Relaxed surfaces of KNb13O33 (Pmmm)

Miller indices refer to the conventional cell with roughly a = 3.8 Å, b = 21.0 Å, c = 8.8 Å. A slab's termination, or an adsorbate's site, needn't be the most stable one. Unless it was free, the lattice is the bulk crystal's, which may come from another functional.

A (010) slab (2 K, 26 Nb and 66 O atoms), relaxed in r2SCAN:
94
Lattice="7.6245 0 0 0 8.7283 0 0 0 36.9268" pbc="T T F"
K 0 4.364 8.167
O 1.798 2.813 9.318
O 5.826 2.813 9.318
O 1.798 5.915 9.318
O 5.826 5.915 9.318
O 1.888 0 9.7
O 5.736 0 9.7
Nb 1.896 1.685 10.611
Nb 5.728 1.685 10.611
Nb 1.896 7.043 10.611
Nb 5.728 7.043 10.611
O 3.812 1.4 11.215
O 3.812 7.329 11.215
O 0 1.384 11.259
O 0 7.345 11.259
O 1.904 2.982 12.264
O 5.72 2.982 12.264
O 1.904 5.746 12.264
O 5.72 5.746 12.264
O 1.907 0 12.481
O 5.717 0 12.481
Nb 0 0 12.967
Nb 3.812 0 12.955
Nb 1.905 4.364 13.386
Nb 5.719 4.364 13.386
O 0 4.364 14.039
O 3.812 4.364 14.036
O 0 1.401 14.179
O 3.812 1.401 14.164
O 0 7.327 14.179
O 3.812 7.328 14.164
O 1.906 2.95 15.251
O 5.718 2.95 15.251
O 1.906 5.778 15.251
O 5.718 5.778 15.251
Nb 0 2.673 15.717
Nb 3.812 2.674 15.71
Nb 0 6.055 15.717
Nb 3.812 6.055 15.71
O 0 4.364 16.648
O 3.812 4.364 16.642
O 0 1.444 17.069
O 3.812 1.442 17.059
O 0 7.284 17.069
O 3.812 7.287 17.059
Nb 0 0 18.467
O 1.906 0 18.463
Nb 3.812 0 18.46
O 5.718 0 18.463
O 0 1.442 19.868
O 3.812 1.444 19.857
O 0 7.287 19.868
O 3.812 7.284 19.857
O 0 4.364 20.284
O 3.812 4.364 20.279
Nb 0 2.674 21.217
Nb 3.812 2.673 21.21
Nb 0 6.055 21.217
Nb 3.812 6.055 21.21
O 1.906 2.95 21.676
O 5.718 2.95 21.676
O 1.906 5.778 21.676
O 5.718 5.778 21.676
O 3.812 1.401 22.747
O 3.812 7.327 22.747
O 0 1.401 22.763
O 0 7.328 22.763
O 0 4.364 22.891
O 3.812 4.364 22.888
Nb 1.907 4.364 23.541
Nb 5.717 4.364 23.541
Nb 0 0 23.972
Nb 3.812 0 23.96
O 1.905 0 24.445
O 5.719 0 24.445
O 1.908 2.982 24.663
O 5.717 2.982 24.663
O 1.908 5.746 24.663
O 5.717 5.746 24.663
O 0 1.4 25.712
O 3.812 1.384 25.667
O 0 7.329 25.712
O 3.812 7.345 25.667
Nb 1.916 1.685 26.315
Nb 5.709 1.685 26.315
Nb 1.916 7.043 26.315
Nb 5.709 7.043 26.315
O 1.924 0 27.227
O 5.701 0 27.227
O 2.014 2.813 27.609
O 5.611 2.813 27.609
O 2.014 5.915 27.609
O 5.611 5.915 27.609
K 3.812 4.364 28.76

A (110) slab (3 K, 39 Nb and 99 O atoms), relaxed in r2SCAN with the first 47 atoms held:
141
Lattice="8.7283 0 0 0 21.7042 0 0 0 26.2552" pbc="T T F"
K 4.364 10.517 11.533
O 0 21.369 11.533
O 2.949 2.825 12.097
O 5.779 2.825 12.097
O 1.394 13.921 12.14
O 7.334 13.921 12.14
Nb 4.364 4.66 12.424
Nb 0 15.619 12.443
O 0 5.553 12.583
O 2.979 5.761 12.621
O 5.749 5.761 12.621
O 4.364 16.681 12.633
O 1.401 16.811 12.656
O 7.328 16.811 12.656
Nb 1.688 7.394 12.912
Nb 7.04 7.394 12.912
Nb 2.674 18.329 12.927
Nb 6.055 18.329 12.927
O 0 8.287 13.071
O 2.852 8.644 13.135
O 5.877 8.644 13.135
O 4.364 19.246 13.09
O 1.443 19.658 13.164
O 7.286 19.658 13.164
Nb 0 21.035 13.409
O 1.443 0.707 13.655
O 7.286 0.707 13.655
O 4.364 1.119 13.729
O 2.852 11.721 13.684
O 5.877 11.721 13.684
O 0 12.078 13.748
Nb 2.674 2.036 13.892
Nb 6.055 2.036 13.892
Nb 1.688 12.971 13.907
Nb 7.04 12.971 13.907
O 1.401 3.554 14.163
O 7.328 3.554 14.163
O 4.364 3.684 14.186
O 2.979 14.604 14.198
O 5.749 14.604 14.198
O 0 14.812 14.235
Nb 0 4.746 14.376
Nb 4.364 15.705 14.395
O 1.394 6.444 14.679
O 7.334 6.444 14.679
O 2.949 17.54 14.722
O 5.779 17.54 14.722
O 0 0.037 7.622
K 4.364 10.867 8.206
O 2.94 6.252 8.326
O 5.788 6.252 8.326
O 3.053 3.484 8.426
O 5.675 3.484 8.426
O 0 8.37 8.411
O 1.328 14.691 8.429
O 7.4 14.691 8.429
O 1.474 17.476 8.364
O 7.254 17.476 8.364
O 4.364 19.554 8.525
Nb 4.364 4.973 8.626
Nb 0 16.013 8.639
O 0 5.957 8.928
Nb 1.669 7.572 9.047
Nb 7.059 7.572 9.047
O 4.364 17.166 8.956
O 2.685 8.988 9.091
O 6.044 8.988 9.091
Nb 2.679 18.709 9.103
Nb 6.05 18.709 9.103
O 1.53 20.116 9.318
O 7.198 20.116 9.318
Nb 0 21.522 9.31
O 1.452 1.237 9.709
O 7.276 1.237 9.709
O 2.834 12.352 9.853
O 5.895 12.352 9.853
Nb 2.63 2.567 10.029
Nb 6.098 2.567 10.029
O 0 12.851 9.995
O 4.364 1.744 10.066
Nb 1.73 13.664 10.122
Nb 6.998 13.664 10.122
O 4.364 4.641 10.436
O 1.421 4.068 10.484
O 7.307 4.068 10.484
O 2.95 15.216 10.493
O 5.778 15.216 10.493
O 0 15.756 10.459
Nb 0 5.2 10.6
Nb 4.364 16.325 10.617
O 1.44 7.101 10.889
O 7.288 7.101 10.889
O 2.921 18.178 10.92
O 5.807 18.178 10.92
O 0 20.844 15.441
K 4.364 9.998 15.708
O 2.874 2.091 15.936
O 5.855 2.091 15.936
O 1.415 13.331 15.92
O 7.313 13.331 15.92
Nb 4.364 4.017 16.201
Nb 0 15.172 16.216
O 1.412 16.343 16.34
O 7.317 16.343 16.34
O 0 4.588 16.366
O 2.953 5.101 16.358
O 5.775 5.101 16.358
O 4.364 15.73 16.393
Nb 1.731 6.706 16.669
Nb 6.997 6.706 16.669
O 4.364 18.631 16.74
O 2.828 8.002 16.842
O 5.9 8.002 16.842
Nb 2.62 17.81 16.807
Nb 6.109 17.81 16.807
O 0 7.499 16.871
O 1.39 19.153 17.236
O 7.338 19.153 17.236
Nb 0 20.602 17.182
O 2.694 11.423 17.532
O 6.034 11.423 17.532
O 1.453 0.147 17.694
O 7.275 0.147 17.694
Nb 1.669 12.784 17.741
Nb 7.06 12.784 17.741
Nb 2.691 1.617 17.756
Nb 6.037 1.617 17.756
O 4.364 3.094 17.853
O 0 14.445 17.89
Nb 0 4.386 18.2
Nb 4.364 15.355 18.187
O 0 11.975 18.338
O 4.364 0.751 18.37
O 1.341 5.624 18.407
O 7.388 5.624 18.407
O 3.051 16.927 18.38
O 5.677 16.927 18.38
O 1.52 2.819 18.494
O 7.209 2.819 18.494
O 2.949 14.138 18.487
O 5.78 14.138 18.487

A (011) slab (2 K, 26 Nb and 66 O atoms), relaxed in r2SCAN with the first 44 atoms held:
94
Lattice="3.8122 0 0 0 23.0808 0 0 0 31.7542" pbc="T T F"
O 0 15.279 12.163
O 1.906 3.558 12.253
O 1.906 10.259 12.646
O 0 21.62 12.644
Nb 1.906 11.874 13.243
Nb 0 0.254 13.273
O 0 12.564 13.279
O 1.906 0.786 13.353
O 0 19.031 13.701
O 1.906 7.365 13.828
Nb 0 14.688 13.917
Nb 1.906 3.047 13.958
O 1.906 14.243 14.099
O 0 2.444 14.205
O 1.906 4.605 14.818
O 0 16.338 14.756
O 1.906 11.672 15.149
O 0 0.032 15.19
Nb 1.906 6.629 15.386
Nb 0 18.247 15.351
O 1.906 17.924 15.781
O 0 6.162 15.894
O 0 13.618 15.86
O 1.906 1.856 15.973
Nb 0 1.533 16.403
Nb 1.906 13.151 16.369
O 1.906 8.108 16.605
O 0 19.748 16.564
O 1.906 15.175 16.936
O 0 3.442 16.998
O 0 17.336 17.549
O 1.906 5.537 17.655
Nb 0 5.092 17.837
Nb 1.906 16.733 17.796
O 1.906 12.415 17.926
O 0 0.749 18.053
O 1.906 18.994 18.401
O 0 7.216 18.475
Nb 1.906 7.906 18.511
Nb 0 19.526 18.481
O 1.906 9.521 19.108
O 0 21.241 19.11
O 1.906 16.222 19.501
O 0 4.501 19.591
O 0 10.128 7.496
O 1.906 21.285 7.81
Nb 1.906 10.371 8.084
O 1.906 12.239 8.428
Nb 0 21.544 8.395
O 1.906 5.057 8.533
O 0 16.905 8.565
O 0 0.238 8.724
O 1.906 2.126 9.44
O 0 14.092 9.484
O 1.906 9.654 9.623
Nb 1.906 13.618 9.768
Nb 0 1.968 9.868
O 0 20.738 9.963
Nb 1.906 4.766 10.233
O 1.906 15.627 10.157
Nb 0 16.305 10.172
O 0 3.853 10.253
O 1.906 6.363 10.957
O 0 17.996 11.077
O 1.906 12.754 11.281
O 0 1.176 11.459
O 1.906 19.878 11.73
K 0 8.175 11.916
Nb 0 19.713 11.864
K 0 11.605 19.838
Nb 0 0.067 19.89
O 1.906 22.983 20.024
O 0 18.604 20.295
O 1.906 7.026 20.473
O 0 1.784 20.677
O 1.906 13.417 20.797
Nb 1.906 15.014 21.521
O 0 15.927 21.502
Nb 0 3.475 21.583
O 1.906 4.153 21.597
O 0 22.123 21.791
Nb 0 17.812 21.887
Nb 1.906 6.162 21.986
O 1.906 10.126 22.131
O 0 5.688 22.271
O 1.906 17.654 22.315
O 0 19.542 23.03
O 0 2.875 23.189
O 1.906 14.723 23.222
O 1.906 7.541 23.326
Nb 0 21.317 23.359
Nb 1.906 9.409 23.67
O 1.906 21.576 23.944
O 0 9.652 24.258

A (121) slab (4 K, 52 Nb and 132 O atoms), relaxed in r2SCAN with the first 91 atoms held:
188
Lattice="9.5245 0 0 3.0517 22.4802 0 0 0 30.4128" pbc="T T F"
O 2.289 9.953 12.073
O 9.2 13.623 12.072
O 8.577 21.296 12.106
O 5.019 7.143 12.408
Nb 3.836 8.88 12.433
O 7.585 3.96 12.547
O 11.293 18.577 12.465
Nb 10.126 20.201 12.46
Nb 6.288 5.909 12.588
O 4.329 15.439 12.616
Nb 3.052 17.252 12.622
O 0.763 0.543 12.671
Nb 1.526 6.314 12.721
O 9.773 8.127 12.726
K 7.051 11.783 12.671
Nb 7.814 17.657 12.754
O 6.517 19.606 12.796
Nb 3.976 3.365 12.882
O 2.809 4.989 12.877
Nb 10.266 14.686 12.909
O 9.083 16.423 12.934
O 5.525 2.27 13.236
O 4.902 9.943 13.27
O 2.289 13.613 13.27
O 11.254 21.331 13.348
O 7.558 6.799 13.462
O 4.335 18.228 13.531
O 2.804 7.78 13.787
O 9.111 19.254 13.872
O 5.525 4.746 14.046
O 2.289 16.253 14.133
O 8.202 1.508 14.217
Nb 7.075 2.945 14.169
O 4.902 12.914 14.242
Nb 3.836 14.266 14.194
Nb 0 0 14.331
O 7.674 9.566 14.421
O 4.374 20.972 14.446
O 10.287 6.227 14.53
Nb 8.74 8.215 14.469
Nb 5.502 19.535 14.494
O 7.051 17.734 14.617
O 3.465 3.227 14.791
O 9.773 14.7 14.876
O 8.241 4.252 15.132
O 5.019 15.682 15.201
O 1.322 1.149 15.315
O 10.287 8.867 15.393
O 7.674 12.538 15.393
O 7.051 20.21 15.427
O 3.493 6.057 15.729
Nb 2.31 7.794 15.753
O 9.767 17.491 15.786
Nb 8.6 19.115 15.781
O 6.059 2.874 15.867
Nb 4.762 4.823 15.909
O 2.804 14.353 15.937
Nb 11.05 16.166 15.942
Nb 9.525 5.228 16.041
O 8.247 7.041 16.047
K 5.525 10.697 15.992
O 11.813 21.937 15.992
Nb 6.288 16.572 16.075
O 4.991 18.52 16.116
Nb 2.45 2.28 16.203
O 1.283 3.904 16.198
Nb 8.74 13.6 16.23
O 7.558 15.337 16.254
O 3.999 1.184 16.556
O 3.376 8.857 16.591
O 10.287 12.527 16.59
O 9.728 20.245 16.669
O 6.032 5.713 16.783
O 2.809 17.142 16.851
O 1.278 6.694 17.108
O 7.585 18.168 17.193
O 3.999 3.66 17.366
O 6.677 0.422 17.538
Nb 5.549 1.859 17.489
Nb 2.31 13.18 17.514
O 10.287 15.167 17.453
O 3.376 11.828 17.562
O 6.148 8.48 17.742
Nb 11.05 21.394 17.652
Nb 7.215 7.129 17.789
Nb 3.976 18.45 17.815
O 2.848 19.886 17.766
O 8.762 5.142 17.851
O 5.525 16.648 17.938
O 1.94 2.141 18.111
O 8.247 13.614 18.196
O 2.022 10.455 6.473
O 3.662 8.238 7.788
Nb 2.873 9.945 7.871
O 8.315 18.286 8.076
O 4.571 10.811 8.192
O 10.591 20.408 8.17
O 6.634 5.486 8.308
O 3.407 17.045 8.346
O 1.594 6.425 8.406
O 4.664 3.194 8.576
O 6.807 8.24 8.579
O 10.613 14.888 8.819
O 3.79 19.748 8.765
Nb 7.856 6.736 9.235
Nb 9.358 19.059 9.172
Nb 12.023 20.907 9.222
O 9.056 5.133 9.33
Nb 2.872 7.158 9.261
Nb 5.696 9.655 9.255
Nb 4.769 17.964 9.289
Nb 5.501 4.405 9.436
O 1.784 9.367 9.365
O 5.919 16.513 9.357
O 4.16 5.863 9.528
O 8.16 20.702 9.536
K 8.575 12.897 9.574
Nb 11.682 16.022 9.551
O 10.627 17.717 9.583
O 0.368 0.069 9.752
O 7.154 3.344 10.019
O 3.757 14.877 9.967
O 9.07 7.902 10.069
O 6.713 10.782 10.083
O 5.95 19.271 10.156
O 4.49 8.93 10.516
O 0.457 2.605 10.701
Nb 8.699 4.013 10.744
O 11.082 20.449 10.747
O 7.069 6.044 10.805
O 6.335 13.871 10.877
Nb 5.353 15.302 10.861
O 3.871 17.487 10.87
O 5.911 22.133 10.901
Nb 1.493 1.011 11.047
Nb 7.071 20.591 10.98
Nb 10.246 9.246 11.087
O 9.255 10.659 11.14
O 2.248 7.334 11.201
O 8.621 18.812 11.266
O 5.003 4.288 11.553
O 11.294 15.823 11.586
O 2.884 2.21 11.918
O 9.766 5.319 11.919
O 6.557 16.69 11.937
O 6.128 11.534 18.508
O 9.367 0.052 18.597
O 3.607 14.611 18.576
O 6.309 3.106 18.787
O 8.76 7.676 18.806
O 5.469 19.22 18.758
O 4.412 0.996 19.042
O 8.219 16.412 19.017
Nb 10.317 6.574 19.069
K 3.984 9.227 19.059
Nb 6.931 18.063 19.111
O 1.853 4.765 19.201
Nb 0.715 1.465 19.324
Nb 3.602 4.283 19.253
O 6.752 5.902 19.333
O 10.893 13.187 19.337
Nb 9.475 15.2 19.251
Nb 7.884 4.466 19.366
Nb 7.116 12.623 19.384
O 10.243 21.074 19.438
O 3.488 17.503 19.488
O 4.287 5.805 19.563
Nb 4.852 15.483 19.56
O 8.968 2.667 19.778
O 1.874 7.66 19.857
O 5.982 14.04 19.995
O 7.974 19.3 20.11
O 6.073 17.008 20.345
O 9.121 5.368 20.38
O 8.296 11.485 20.41
O 10.549 16.2 20.408
O 1.926 0.855 20.703
Nb 3.81 1.174 20.691
O 3.934 3.023 20.832
Nb 9.875 12.517 20.82
O 8.841 14.119 20.787
Nb 8.993 20.77 20.808
Nb 2.656 16.934 21.102
O 3.903 15.525 21.249
O 7.949 22.331 21.496
O 9.875 20.178 22.13
O 10.708 12.176 22.278
O 2.598 18.001 22.434

A (120) slab (3 K, 39 Nb and 99 O atoms), relaxed in r2SCAN with the first 56 atoms held:
141
Lattice="8.7283 0 0 0 22.6864 0 0 0 27.5978" pbc="T T F"
O 1.401 4.041 11.65
O 7.328 4.041 11.65
O 4.364 4.165 11.695
Nb 0 16.224 11.95
O 0 22.046 12.004
Nb 0 5.181 12.057
O 4.364 17.24 12.313
O 1.401 17.364 12.357
O 7.328 17.364 12.357
O 2.852 12.175 12.529
O 5.877 12.175 12.529
O 1.394 6.805 12.637
O 7.334 6.805 12.637
O 0 12.516 12.651
Nb 2.674 18.817 12.875
Nb 6.055 18.817 12.875
Nb 1.688 13.371 12.956
Nb 7.04 13.371 12.956
O 2.949 2.382 13.082
O 5.779 2.382 13.082
O 4.364 19.694 13.188
O 1.443 20.088 13.329
O 7.286 20.088 13.329
O 2.979 14.933 13.513
O 5.749 14.933 13.513
O 0 15.132 13.584
Nb 4.364 4.138 13.709
K 4.364 10.062 13.799
Nb 0 21.405 13.799
Nb 4.364 15.986 13.889
O 0 4.992 14.014
O 2.979 5.191 14.085
O 5.749 5.191 14.085
O 1.443 0.036 14.269
O 7.286 0.036 14.269
O 4.364 0.43 14.41
O 2.949 17.742 14.515
O 5.779 17.742 14.515
Nb 1.688 6.753 14.642
Nb 7.04 6.753 14.642
Nb 2.674 1.307 14.723
Nb 6.055 1.307 14.723
O 0 7.608 14.947
O 1.394 13.319 14.961
O 7.334 13.319 14.961
O 2.852 7.949 15.069
O 5.877 7.949 15.069
O 1.401 2.76 15.241
O 7.328 2.76 15.241
O 4.364 2.884 15.285
Nb 0 14.943 15.541
Nb 0 3.9 15.648
O 0 20.765 15.594
O 4.364 15.959 15.903
O 1.401 16.083 15.947
O 7.328 16.083 15.947
O 1.344 16.095 7.826
O 7.385 16.095 7.826
O 1.51 18.896 8.238
O 7.218 18.896 8.238
Nb 0 17.273 8.252
O 4.364 20.888 8.737
O 4.364 18.483 8.803
O 2.814 13.425 8.981
O 5.915 13.425 8.981
O 0 13.977 8.965
Nb 2.679 19.944 9.183
Nb 6.049 19.944 9.183
Nb 1.731 14.705 9.347
Nb 6.997 14.705 9.347
O 3.035 3.701 9.558
O 5.693 3.701 9.558
O 1.442 21.375 9.576
O 7.286 21.375 9.576
O 2.96 16.221 9.921
O 5.769 16.221 9.921
O 0 16.734 10.014
Nb 4.364 5.113 10.064
O 2.963 6.424 10.056
O 5.765 6.424 10.056
K 4.364 11.45 10.321
Nb 4.364 17.282 10.257
Nb 0 22.548 10.293
O 1.381 1.302 10.448
O 7.348 1.302 10.448
O 0 6.173 10.479
O 0 8.621 10.512
O 4.364 1.728 10.846
Nb 1.663 7.669 10.923
Nb 7.065 7.669 10.923
O 2.876 19.105 10.855
O 5.853 19.105 10.855
Nb 2.63 2.586 11.034
Nb 6.099 2.586 11.034
O 2.702 9.02 11.245
O 6.026 9.02 11.245
O 1.369 14.594 11.327
O 7.359 14.594 11.327
O 1.368 5.552 16.224
O 7.36 5.552 16.224
O 2.677 11.089 16.277
O 6.052 11.089 16.277
Nb 2.629 17.534 16.599
Nb 6.099 17.534 16.599
O 2.917 1.106 16.703
O 5.812 1.106 16.703
Nb 1.67 12.441 16.694
Nb 7.058 12.441 16.694
O 4.364 18.381 16.775
O 0 11.507 17.143
O 0 13.946 17.099
O 1.445 18.804 17.099
O 7.284 18.804 17.099
Nb 4.364 2.894 17.348
K 4.364 8.656 17.325
O 2.964 13.643 17.549
O 5.764 13.643 17.549
O 0 3.445 17.565
O 2.949 3.976 17.618
O 5.779 3.976 17.618
Nb 4.364 15.017 17.556
Nb 0 20.176 17.725
O 1.535 21.569 17.956
O 7.193 21.569 17.956
O 3.039 16.357 18.069
O 5.69 16.357 18.069
Nb 1.733 5.451 18.258
Nb 6.995 5.451 18.258
Nb 2.667 0.251 18.405
Nb 6.061 0.251 18.405
O 0 6.216 18.538
O 2.814 6.734 18.628
O 5.915 6.734 18.628
O 4.364 1.773 18.817
O 4.364 22.033 18.84
O 1.475 1.343 19.328
O 7.254 1.343 19.328
Nb 0 2.878 19.332
O 0 19.693 19.357
O 1.333 4.111 19.752
O 7.395 4.111 19.752

A (110) slab (3 K, 39 Nb and 99 O atoms), relaxed in r2SCAN with the first 49 atoms held:
141
Lattice="8.7283 0 0 0 21.7042 0 0 0 26.8189" pbc="T T F"
K 4.364 10.517 11.533
O 0 21.369 11.533
O 2.949 2.825 12.097
O 5.779 2.825 12.097
O 1.394 13.921 12.14
O 7.334 13.921 12.14
Nb 4.364 4.66 12.424
Nb 0 15.619 12.443
O 0 5.553 12.583
O 2.979 5.761 12.621
O 5.749 5.761 12.621
O 4.364 16.681 12.633
O 1.401 16.811 12.656
O 7.328 16.811 12.656
Nb 1.688 7.394 12.912
Nb 7.04 7.394 12.912
Nb 2.674 18.329 12.927
Nb 6.055 18.329 12.927
O 0 8.287 13.071
O 2.852 8.644 13.135
O 5.877 8.644 13.135
O 4.364 19.246 13.09
O 1.443 19.658 13.164
O 7.286 19.658 13.164
Nb 0 21.035 13.409
O 1.443 0.707 13.655
O 7.286 0.707 13.655
O 4.364 1.119 13.729
O 2.852 11.721 13.684
O 5.877 11.721 13.684
O 0 12.078 13.748
Nb 2.674 2.036 13.892
Nb 6.055 2.036 13.892
Nb 1.688 12.971 13.907
Nb 7.04 12.971 13.907
O 1.401 3.554 14.163
O 7.328 3.554 14.163
O 4.364 3.684 14.186
O 2.979 14.604 14.198
O 5.749 14.604 14.198
O 0 14.812 14.235
Nb 0 4.746 14.376
Nb 4.364 15.705 14.395
O 1.394 6.444 14.679
O 7.334 6.444 14.679
O 2.949 17.54 14.722
O 5.779 17.54 14.722
K 4.364 9.848 15.286
O 0 20.7 15.286
K 4.364 10.848 8.244
O 2.937 6.183 8.3
O 5.792 6.183 8.3
O 1.506 17.546 8.32
O 7.223 17.546 8.32
O 0 8.335 8.389
O 1.342 14.733 8.42
O 7.386 14.733 8.42
O 3.052 3.408 8.468
O 5.677 3.408 8.468
O 4.364 19.62 8.474
Nb 4.364 4.953 8.628
Nb 0 15.997 8.624
O 0 5.921 8.929
Nb 1.66 7.526 9.028
Nb 7.068 7.526 9.028
O 2.688 8.935 9.032
O 6.04 8.935 9.032
O 4.364 17.261 8.956
Nb 2.689 18.745 9.076
Nb 6.039 18.745 9.076
O 1.439 20.203 9.238
O 7.289 20.203 9.238
O 1.388 1.195 9.637
O 7.341 1.195 9.637
Nb 0 21.474 9.756
O 2.832 12.369 9.896
O 5.896 12.369 9.896
O 0 12.89 9.941
O 4.364 1.711 10.091
Nb 2.624 2.537 10.067
Nb 6.105 2.537 10.067
Nb 1.73 13.68 10.165
Nb 6.998 13.68 10.165
O 4.364 4.64 10.42
O 0 15.778 10.437
O 1.408 4.029 10.474
O 7.32 4.029 10.474
O 2.958 15.259 10.454
O 5.77 15.259 10.454
Nb 0 5.186 10.626
Nb 4.364 16.36 10.629
O 1.441 7.077 10.86
O 7.287 7.077 10.86
O 2.886 18.239 10.866
O 5.842 18.239 10.866
O 2.918 2.167 15.871
O 5.81 2.167 15.871
O 1.41 13.298 15.88
O 7.318 13.298 15.88
Nb 4.364 4.039 16.215
Nb 0 15.144 16.245
O 0 4.606 16.342
O 2.945 5.134 16.319
O 5.783 5.134 16.319
O 1.428 16.285 16.325
O 7.301 16.285 16.325
O 4.364 15.717 16.371
Nb 1.735 6.708 16.709
Nb 6.993 6.708 16.709
O 0 7.513 16.829
O 2.832 8.009 16.849
O 5.896 8.009 16.849
Nb 2.629 17.761 16.838
Nb 6.1 17.761 16.838
O 4.364 18.583 16.767
O 1.447 19.09 17.158
O 7.281 19.09 17.158
O 2.683 11.351 17.425
O 6.045 11.351 17.425
O 1.537 0.212 17.478
O 7.192 0.212 17.478
Nb 0 20.524 17.529
Nb 2.677 1.624 17.706
Nb 6.052 1.624 17.706
Nb 1.68 12.709 17.709
Nb 7.048 12.709 17.709
O 4.364 3.167 17.851
O 0 14.385 17.891
Nb 0 4.353 18.185
Nb 4.364 15.311 18.183
O 4.364 0.786 18.29
O 0 11.91 18.293
O 1.483 2.842 18.441
O 7.245 2.842 18.441
O 1.331 5.632 18.403
O 7.397 5.632 18.403
O 2.957 14.044 18.446
O 5.772 14.044 18.446
O 3.053 16.827 18.412
O 5.675 16.827 18.412
O 0 20.366 19.222

A (100) slab (3 K, 39 Nb and 99 O atoms), relaxed in r2SCAN with the first 47 atoms held:
141
Lattice="8.7283 0 0 0 21.3668 0 0 0 25.0906" pbc="T T F"
O 0 0 11.592
O 2.949 3.209 11.592
O 5.779 3.209 11.592
Nb 4.364 5.074 11.592
O 0 5.981 11.592
O 2.979 6.192 11.592
O 5.749 6.192 11.592
Nb 1.688 7.85 11.592
Nb 7.04 7.85 11.592
O 0 8.758 11.592
O 2.852 9.12 11.592
O 5.877 9.12 11.592
O 2.852 12.246 11.592
O 5.877 12.246 11.592
O 0 12.609 11.592
Nb 1.688 13.516 11.592
Nb 7.04 13.516 11.592
O 2.979 15.175 11.592
O 5.749 15.175 11.592
O 0 15.386 11.592
Nb 4.364 16.293 11.592
O 2.949 18.157 11.592
O 5.779 18.157 11.592
Nb 0 0 13.498
O 1.443 1.398 13.498
O 7.286 1.398 13.498
O 4.364 1.817 13.498
Nb 2.674 2.748 13.498
Nb 6.055 2.748 13.498
O 1.401 4.29 13.498
O 7.328 4.29 13.498
O 4.364 4.422 13.498
Nb 0 5.501 13.498
O 1.394 7.226 13.498
O 7.334 7.226 13.498
K 4.364 10.683 13.498
O 1.394 14.141 13.498
O 7.334 14.141 13.498
Nb 0 15.866 13.498
O 4.364 16.944 13.498
O 1.401 17.076 13.498
O 7.328 17.076 13.498
Nb 2.674 18.619 13.498
Nb 6.055 18.619 13.498
O 4.364 19.55 13.498
O 1.443 19.969 13.498
O 7.286 19.969 13.498
O 0 8.169 7.056
O 0 13.198 7.056
O 2.958 6.061 7.288
O 5.77 6.061 7.288
O 2.958 15.306 7.288
O 5.77 15.306 7.288
O 0 0 7.521
O 3.051 3.345 7.799
O 5.677 3.345 7.799
Nb 4.364 4.852 7.773
Nb 1.674 7.483 7.781
Nb 7.054 7.483 7.781
O 2.67 8.883 7.786
O 6.059 8.883 7.786
O 2.67 12.483 7.786
O 6.059 12.483 7.786
Nb 1.674 13.884 7.781
Nb 7.054 13.884 7.781
Nb 4.364 16.515 7.773
O 3.051 18.021 7.799
O 5.677 18.021 7.799
O 0 5.812 7.888
O 0 15.555 7.888
K 4.364 10.683 9.041
Nb 0 0 9.217
O 1.451 1.39 9.486
O 7.278 1.39 9.486
Nb 2.654 2.728 9.54
Nb 6.074 2.728 9.54
Nb 2.654 18.639 9.54
Nb 6.074 18.639 9.54
O 1.451 19.977 9.486
O 7.278 19.977 9.486
O 4.364 4.711 9.64
O 4.364 16.656 9.64
O 4.364 1.881 9.715
Nb 0 5.37 9.652
O 1.411 7.219 9.682
O 7.317 7.219 9.682
O 1.411 14.148 9.682
O 7.317 14.148 9.682
Nb 0 15.997 9.652
O 4.364 19.486 9.715
O 1.447 4.258 9.782
O 7.282 4.258 9.782
O 1.447 17.109 9.782
O 7.282 17.109 9.782
O 2.952 6.128 15.421
O 5.777 6.128 15.421
Nb 1.726 7.731 15.431
Nb 7.002 7.731 15.431
Nb 1.726 13.636 15.431
Nb 7.002 13.636 15.431
O 2.952 15.239 15.421
O 5.777 15.239 15.421
O 2.868 3.107 15.522
O 5.861 3.107 15.522
Nb 4.364 5.016 15.465
O 0 5.666 15.496
O 0 8.555 15.546
O 2.835 9.055 15.502
O 5.893 9.055 15.502
O 2.835 12.312 15.502
O 5.893 12.312 15.502
O 0 12.812 15.546
O 0 15.7 15.496
Nb 4.364 16.351 15.465
O 2.868 18.26 15.522
O 5.861 18.26 15.522
O 0 0 15.569
K 4.364 10.683 16.919
O 4.364 4.399 17.241
O 4.364 16.968 17.241
Nb 0 0 17.307
Nb 0 5.7 17.333
O 1.342 6.97 17.34
O 7.386 6.97 17.34
O 1.342 14.396 17.34
O 7.386 14.396 17.34
Nb 0 15.667 17.333
Nb 2.662 2.871 17.376
Nb 6.066 2.871 17.376
Nb 2.662 18.496 17.376
Nb 6.066 18.496 17.376
O 1.45 1.399 17.572
O 7.278 1.399 17.572
O 1.45 19.968 17.572
O 7.278 19.968 17.572
O 1.494 4.203 17.892
O 7.234 4.203 17.892
O 1.494 17.164 17.892
O 7.234 17.164 17.892
O 4.364 2.144 18.093
O 4.364 19.223 18.093
